Relaxed surfaces of Sr2Ta4H13 (F-43m)

Miller indices refer to the conventional cell with roughly a = 9.0 Å. A slab's termination, or an adsorbate's site, needn't be the most stable one. Unless it was free, the lattice is the bulk crystal's, which may come from another functional.

A (110) slab (52 H, 8 Sr and 16 Ta atoms), relaxed in r2SCAN with the first 28 atoms held:
76
Lattice="6.3555 0 0 0 8.988 0 0 0 28.2532" pbc="T T F"
H 0 0.101 12.538
Ta 1.636 1.09 12.538
Ta 4.719 1.09 12.538
H 0 2.247 12.538
H 3.178 2.161 12.538
H 0 4.393 12.538
Sr 3.178 4.494 12.538
Sr 0 6.741 12.538
H 3.178 6.827 12.538
H 1.65 0 14.066
H 4.706 0 14.066
H 1.518 2.247 14.056
H 4.838 2.247 14.056
Ta 3.178 7.898 14.079
Ta 0 3.404 14.174
H 1.528 4.494 14.188
H 4.828 4.494 14.188
H 1.66 6.741 14.198
H 4.696 6.741 14.198
Sr 0 0 15.715
Sr 3.178 2.247 15.715
H 0 2.333 15.715
H 3.178 4.595 15.715
Ta 1.542 5.584 15.715
Ta 4.814 5.584 15.715
H 0 6.655 15.715
H 3.178 6.741 15.715
H 3.178 8.887 15.715
H 1.614 4.329 7.833
H 4.742 4.329 7.833
H 1.155 1.945 7.856
H 5.201 1.945 7.856
Ta 0 3.42 8.24
H 3.178 6.225 8.525
H 0 6.497 8.706
Sr 3.178 2.209 9.241
H 3.178 8.741 9.256
Sr 0 8.854 9.293
Ta 1.56 5.46 9.38
Ta 4.796 5.46 9.38
H 0 2.213 9.581
H 3.178 4.543 9.906
H 1.534 7.093 10.439
H 4.822 7.093 10.439
H 1.752 0.225 10.853
H 4.603 0.225 10.853
Ta 0 3.359 11.035
Ta 3.178 8.023 11.005
H 1.295 4.866 11.071
H 5.06 4.866 11.071
H 1.648 2.481 11.171
H 4.708 2.481 11.171
H 1.53 6.975 17.082
H 4.825 6.975 17.082
H 1.882 0.372 17.182
H 4.473 0.372 17.182
Ta 0 3.529 17.248
Ta 3.178 7.853 17.218
H 1.426 4.719 17.4
H 4.93 4.719 17.4
H 1.644 2.599 17.814
H 4.711 2.599 17.814
H 0 0.049 18.347
H 3.178 6.707 18.673
Ta 1.618 0.966 18.873
Ta 4.738 0.966 18.873
H 0 4.247 18.998
Sr 3.178 4.36 18.961
Sr 0 6.703 19.013
H 3.178 2.003 19.547
H 0 1.731 19.728
Ta 3.178 7.914 20.013
H 2.023 6.439 20.398
H 4.333 6.439 20.398
H 1.564 8.823 20.42
H 4.792 8.823 20.42

A (110) slab (52 H, 8 Sr and 16 Ta atoms), relaxed in r2SCAN with the first 28 atoms held:
76
Lattice="6.3555 0 0 0 8.988 0 0 0 28.0167" pbc="T T F"
H 0 0.101 12.419
Ta 1.636 1.09 12.419
Ta 4.719 1.09 12.419
H 0 2.247 12.419
H 3.178 2.161 12.419
H 0 4.393 12.419
Sr 3.178 4.494 12.419
Sr 0 6.741 12.419
H 3.178 6.827 12.419
H 1.65 0 13.947
H 4.706 0 13.947
H 1.518 2.247 13.937
H 4.838 2.247 13.937
Ta 3.178 7.898 13.961
Ta 0 3.404 14.056
H 1.528 4.494 14.069
H 4.828 4.494 14.069
H 1.66 6.741 14.079
H 4.696 6.741 14.079
Sr 0 0 15.597
Sr 3.178 2.247 15.597
H 0 2.333 15.597
H 3.178 4.595 15.597
Ta 1.542 5.584 15.597
Ta 4.814 5.584 15.597
H 0 6.655 15.597
H 3.178 6.741 15.597
H 3.178 8.887 15.597
H 1.811 4.204 7.81
H 4.545 4.204 7.81
H 1.29 6.87 8.072
H 5.066 6.87 8.072
Ta 0 3.75 8.165
H 3.178 5.922 8.208
Sr 3.178 2.213 9.142
Sr 0 8.599 9.104
H 0 2.197 9.234
Ta 1.64 5.5 9.213
Ta 4.716 5.5 9.213
H 3.178 8.753 9.202
H 3.178 4.539 9.843
H 0 6.295 9.766
H 1.695 7.054 10.405
H 4.66 7.054 10.405
H 1.71 0.219 10.739
H 4.645 0.219 10.739
Ta 0 3.304 10.864
H 1.24 4.895 10.946
H 5.115 4.895 10.946
H 1.651 2.458 11.009
H 4.704 2.458 11.009
Ta 3.178 8.106 10.992
Ta 0 3.612 17.024
H 1.527 6.952 17.008
H 4.829 6.952 17.008
H 1.938 0.401 17.07
H 4.418 0.401 17.07
Ta 3.178 7.798 17.153
H 1.468 4.713 17.278
H 4.888 4.713 17.278
H 1.483 2.56 17.612
H 4.873 2.56 17.612
H 0 0.045 18.174
H 3.178 1.8 18.25
Ta 1.538 1.006 18.804
Ta 4.817 1.006 18.804
H 0 4.259 18.815
H 3.178 6.691 18.783
Sr 3.178 4.105 18.913
Sr 0 6.707 18.875
H 0 1.428 19.809
H 1.888 2.376 19.945
H 4.468 2.376 19.945
Ta 3.178 8.244 19.852
H 1.367 8.698 20.207
H 4.989 8.698 20.207

A (331) slab (65 H, 10 Sr and 20 Ta atoms), relaxed in r2SCAN with the first 36 atoms held:
95
Lattice="6.3555 0 0 3.1778 13.8515 0 0 0 26.2683" pbc="T T F"
H 6.356 0.827 11.305
H 4.696 7.671 11.397
H 8.015 7.671 11.397
Sr 3.178 12.393 11.844
H 6.356 12.477 11.824
H 1.528 5.482 11.903
H 4.828 5.482 11.903
Ta 6.356 4.417 12.14
H 1.518 3.264 12.29
H 4.838 3.264 12.29
H 3.178 10.108 12.382
Sr 6.356 10.206 12.359
H 1.65 1.08 12.815
H 4.706 1.08 12.815
H 6.356 7.935 12.895
H 3.178 8.019 12.875
Ta 3.178 0.022 13.079
Ta 4.814 6.893 13.14
Ta 7.897 6.893 13.14
H 3.178 5.93 13.367
H 4.838 12.774 13.459
H 7.873 12.774 13.459
Sr 3.178 3.645 13.906
H 6.356 3.729 13.886
H 4.706 10.585 13.965
H 8.005 10.585 13.965
Ta 3.178 9.521 14.202
H 3.178 1.36 14.444
Sr 6.356 1.458 14.421
H 4.696 8.367 14.352
H 8.015 8.367 14.352
H 1.528 6.183 14.877
H 4.828 6.183 14.877
H 6.356 13.122 14.937
H 3.178 13.039 14.957
Ta 6.356 5.125 15.141
H 6.356 2.566 7.683
H 4.79 9.365 7.729
H 7.921 9.365 7.729
H 2.039 7.055 8.053
H 4.317 7.055 8.053
Ta 3.178 8.496 8.287
Sr 6.356 0.213 8.397
H 3.178 11.585 8.365
H 1.131 4.776 8.46
H 5.225 4.776 8.46
H 6.356 11.779 8.542
Ta 4.741 10.653 9.16
Ta 7.97 10.653 9.16
H 1.669 2.697 9.321
H 4.687 2.697 9.321
Ta 6.356 3.548 9.289
Sr 6.356 7.23 9.327
H 1.962 0.608 9.579
H 4.394 0.608 9.579
H 6.356 9.706 9.657
Sr 3.178 5.015 9.773
H 3.178 7.454 9.764
H 4.638 12.391 9.925
H 8.073 12.391 9.925
Ta 6.356 13.191 10.172
H 6.356 5.078 10.342
H 4.5 10.225 10.897
H 8.211 10.225 10.897
H 6.356 2.839 10.983
H 3.178 2.927 11.02
Ta 1.671 1.831 11.074
Ta 4.684 1.831 11.074
Ta 3.178 8.766 11.109
H 6.356 11 15.208
Ta 4.719 11.964 15.226
Ta 7.992 11.964 15.226
H 1.746 4.363 15.716
H 4.609 4.363 15.716
H 3.178 8.735 15.882
Ta 3.178 0.796 16.125
Sr 6.356 8.862 16.182
H 1.391 1.43 16.378
H 4.965 1.43 16.378
H 6.356 6.466 16.502
Sr 3.178 6.518 16.653
H 5.121 13.272 16.662
H 7.59 13.272 16.662
H 4.846 11.117 16.946
H 7.865 11.117 16.946
Ta 1.634 3.108 17.047
Ta 4.721 3.108 17.047
H 6.356 4.309 17.023
Ta 3.178 10.253 16.954
H 4.343 8.91 17.684
H 8.368 8.91 17.684
H 3.178 3.989 17.99
Sr 3.178 13.694 17.967
H 6.356 2.578 18.191
H 3.178 11.249 18.563

A (111) slab (26 H, 4 Sr and 8 Ta atoms), relaxed in r2SCAN with the first 19 atoms held:
38
Lattice="6.3555 0 0 -3.1778 5.504 0 0 0 24.5393" pbc="T T F"
H 0 1.905 10.245
H -1.528 4.552 10.245
H 1.528 4.552 10.245
Sr 3.178 1.835 10.295
Ta 0 3.669 10.886
Sr 0 0 11.592
H -1.518 2.793 11.65
H 1.518 2.793 11.65
H 0 5.422 11.65
H 1.65 0.953 12.939
H 4.706 0.953 12.939
H 3.178 3.599 12.939
H 0 3.669 12.889
Ta 3.178 0.054 13.557
Ta 1.636 2.725 13.557
Ta 4.719 2.725 13.557
H 0 1.917 14.128
H -1.518 4.546 14.128
H 1.518 4.546 14.128
H 0 0 7.509
H -1.366 2.881 7.467
H 1.366 2.881 7.467
H 0 5.247 7.467
Ta 0 1.943 8.439
Ta -1.495 4.533 8.439
Ta 1.495 4.533 8.439
H 1.596 0.922 8.769
H 4.759 0.922 8.769
H 3.178 3.661 8.769
Sr 0 0 15.507
H 3.178 0.038 15.463
H 1.622 2.733 15.463
H 4.733 2.733 15.463
Ta 3.178 1.835 15.9
Sr 0 3.669 16.754
H 1.821 1.051 17.064
H 4.535 1.051 17.064
H 3.178 3.402 17.064

A (311) slab (52 H, 8 Sr and 16 Ta atoms), relaxed in r2SCAN with the first 30 atoms held:
76
Lattice="6.3555 0 0 -3.1778 10.5394 0 0 0 25.9172" pbc="T T F"
Sr 3.178 0.958 11.113
H -1.66 6.164 11.083
H 1.66 6.164 11.083
H 0 0.915 11.204
Ta 3.178 9.553 11.402
Ta 1.542 4.297 11.482
Ta 4.814 4.297 11.482
H 3.178 7.702 11.713
H 1.528 2.45 11.817
H 4.828 2.45 11.817
Sr 0 7.665 11.791
H 3.178 3.875 12.377
H -1.66 9.167 12.499
H 1.66 9.167 12.499
Ta 0 1.973 12.797
H 0 0 13.146
H -1.528 5.215 13.12
H 1.528 5.215 13.12
H 0 10.503 13.224
H 1.518 1.373 13.793
H 4.838 1.373 13.793
Sr 3.178 6.707 13.823
H 0 6.664 13.914
Ta 0 4.762 14.112
Ta -1.542 10.046 14.192
Ta 1.542 10.046 14.192
H 0 2.911 14.423
Sr 3.178 2.874 14.501
H -1.528 8.199 14.527
H 1.528 8.199 14.527
H 3.178 9.092 7.648
H 1.751 3.812 7.695
H 4.605 3.812 7.695
H 0 8.426 7.823
H 1.743 0.127 8.197
H 4.613 0.127 8.197
Sr 0 5.593 8.284
H 3.178 5.707 8.373
Sr 0 1.744 8.747
H 3.178 2.087 8.788
Ta -1.76 9.011 8.924
Ta 1.76 9.011 8.924
Ta 3.178 3.923 8.998
H -1.544 7.166 9.132
H 1.544 7.166 9.132
H 1.614 3.329 9.823
H 4.742 3.329 9.823
H 0 9.182 9.814
Ta 3.178 6.697 10.06
H -1.801 10.2 10.276
H 1.801 10.2 10.276
H 0 4.824 10.534
H 3.178 4.839 10.585
H 3.178 9.556 15.074
H 1.373 4.109 15.363
H 4.982 4.109 15.363
Ta 0 7.816 15.521
H 1.626 0.495 15.805
H 4.73 0.495 15.805
H 3.178 5.474 15.779
H 0 5.773 15.788
H -1.58 7.106 16.573
H 1.58 7.106 16.573
Ta 0 10.443 16.627
Sr 0 2.009 16.742
Ta 1.578 5.181 16.816
Ta 4.777 5.181 16.816
H 3.178 1.9 16.871
H 0 8.686 17.244
Sr 3.178 8.733 17.308
H 1.744 0.005 17.922
H 4.611 0.005 17.922
H 0 5.604 17.906
Ta 3.178 3.507 17.98
H 1.281 3.732 18
H 5.075 3.732 18
